Relaxed point defects in NiPd3 (P4/nmm)

Each is one defect in a periodic cell, named by the atoms that it adds and removes. Nearby atoms may have rearranged, and its site needn't be the most stable one. Unless it was free, the lattice is the bulk crystal's, which may come from another functional.

One interstitial H atom (HNi16Pd48, net moment 28.1 μB), relaxed in r2SCAN with the lattice free:
65
Lattice="-5.4761 -5.4763 0 -10.9521 0 0 27.3803 0 -14.9032" pbc="T T T"
Ni 11.638 -4.794 -14.195
Ni 14.374 -4.794 -14.195
Ni 17.119 -4.794 -14.197
Ni 19.845 -4.794 -14.197
Ni 14.374 -2.057 -14.201
Ni 17.114 -2.055 -14.201
Ni 19.85 -2.055 -14.201
Ni 22.59 -2.057 -14.201
Pd 10.267 -3.425 -12.47
Pd 13.006 -3.425 -12.466
Pd 15.745 -3.425 -12.47
Pd 18.482 -3.424 -12.469
Pd 13.006 -0.688 -12.469
Pd 15.743 -0.687 -12.47
Pd 18.482 -0.687 -12.466
Pd 21.221 -0.687 -12.47
Pd 6.162 -4.794 -10.454
Pd 8.897 -4.794 -10.454
Pd 8.898 -2.055 -10.455
Pd 11.638 -2.057 -10.455
Pd 14.374 -2.057 -10.455
Pd 17.114 -2.055 -10.455
Pd 11.636 -4.794 -10.448
Pd 14.376 -4.794 -10.448
Pd 2.054 -3.417 -8.463
Pd 4.801 -3.42 -8.471
Pd 7.53 -3.427 -8.462
Pd 10.258 -3.42 -8.471
Pd 4.782 -0.691 -8.471
Pd 7.53 -0.695 -8.463
Pd 10.277 -0.691 -8.471
Pd 13.006 -0.685 -8.462
Pd -2.066 -4.794 -6.471
Pd 0.628 -4.794 -6.511
Pd 3.48 -4.794 -6.511
Pd 6.174 -4.794 -6.471
Pd 6.159 -2.065 -6.473
Pd 8.901 -2.065 -6.473
Pd 0.683 -2.046 -6.473
Pd 3.425 -2.046 -6.473
H 2.054 -4.794 -5.462
Pd -6.15 -3.422 -4.461
Pd -3.422 -3.437 -4.459
Pd -0.695 -3.422 -4.461
Pd -0.674 -0.69 -4.461
Pd 2.054 -0.674 -4.459
Pd 4.781 -0.69 -4.461
Pd 2.054 -3.366 -4.418
Pd -3.422 -0.746 -4.418
Pd -10.273 -4.794 -2.435
Pd -7.523 -4.794 -2.435
Pd -4.791 -4.794 -2.435
Pd -2.053 -4.794 -2.435
Pd -4.797 -2.064 -2.421
Pd -2.048 -2.064 -2.421
Pd -7.524 -2.048 -2.421
Pd 0.679 -2.048 -2.421
Ni -11.633 -3.432 -0.697
Ni -8.898 -3.426 -0.707
Ni -6.163 -3.432 -0.697
Ni -3.422 -3.43 -0.7
Ni -8.898 -0.681 -0.7
Ni -6.157 -0.68 -0.697
Ni -3.422 -0.686 -0.707
Ni -0.687 -0.68 -0.697
